Relaxed surfaces of Si2CN4 (Aea2)

Miller indices refer to the conventional cell with roughly a = 5.5 Å, b = 13.9 Å, c = 4.8 Å. A slab's termination, or an adsorbate's site, needn't be the most stable one. Unless it was free, the lattice is the bulk crystal's, which may come from another functional.

A (100) slab (4 C, 16 N and 8 Si atoms), relaxed in r2SCAN+rVV10:
28
Lattice="4.8333 0 0 -2.4166 6.9662 0 0 0 23.2397" pbc="T T F"
N 3.147 4.067 6.926
C 2.711 0.161 7.328
N 0.506 5.925 7.257
N 2.577 1.344 7.386
Si -0.191 4.429 7.386
Si 2.435 2.965 7.946
N 0.75 3.278 8.223
N 3.148 3.006 9.559
Si -0.004 2.658 9.679
N 0.294 0.995 9.849
C -2.182 6.791 10.151
N 2.65 5.619 10.436
Si 2.409 3.963 10.784
N 0.737 3.579 10.947
N 3.154 3.579 12.293
Si -0.007 3.963 12.456
N 0.233 5.619 12.804
C 0.235 6.791 13.089
N 2.71 0.995 13.391
Si 2.413 2.658 13.561
N 0.731 3.006 13.681
N 3.167 3.278 15.017
Si 0.019 2.965 15.294
C 0.295 0.161 15.911
N 0.161 1.344 15.853
Si 2.225 4.429 15.853
N -1.911 5.925 15.983
N 0.73 4.067 16.314

A (100) slab (6 C, 24 N and 12 Si atoms), relaxed in r2SCAN+rVV10 with the first 18 atoms held:
42
Lattice="4.8333 0 0 -2.4166 6.9662 0 0 0 28.6813" pbc="T T F"
Si 2.409 4.153 10.782
N 0.733 3.806 10.938
N 3.149 3.806 12.302
Si -0.008 4.153 12.458
N 0.278 5.77 12.855
C 2.662 0 12.98
N 2.695 1.196 13.106
Si 2.409 2.813 13.503
N 0.733 3.16 13.659
N 3.149 3.16 15.022
Si -0.008 2.813 15.179
N 0.278 1.196 15.575
C 0.245 0 15.701
N 2.695 5.77 15.827
Si 2.409 4.153 16.223
N 0.733 3.806 16.38
N 3.149 3.806 17.743
Si -0.008 4.153 17.899
N 3.148 4.23 6.926
N 0.505 6.093 7.236
C 2.712 0.329 7.328
N 2.577 1.509 7.406
Si -0.19 4.597 7.381
Si 2.436 3.134 7.953
N 0.751 3.453 8.225
N 3.147 3.185 9.567
Si -0.001 2.851 9.688
N 0.307 1.195 9.884
C 0.249 0.019 10.159
N 2.668 5.807 10.416
N 0.251 5.807 18.265
C 2.665 0.019 18.522
N 2.724 1.195 18.798
Si 2.415 2.851 18.994
N 0.731 3.185 19.114
N 3.168 3.453 20.456
Si 0.019 3.134 20.728
N 0.16 1.509 21.275
Si 2.227 4.597 21.301
C 0.295 0.329 21.353
N -1.912 6.093 21.445
N 0.731 4.23 21.755
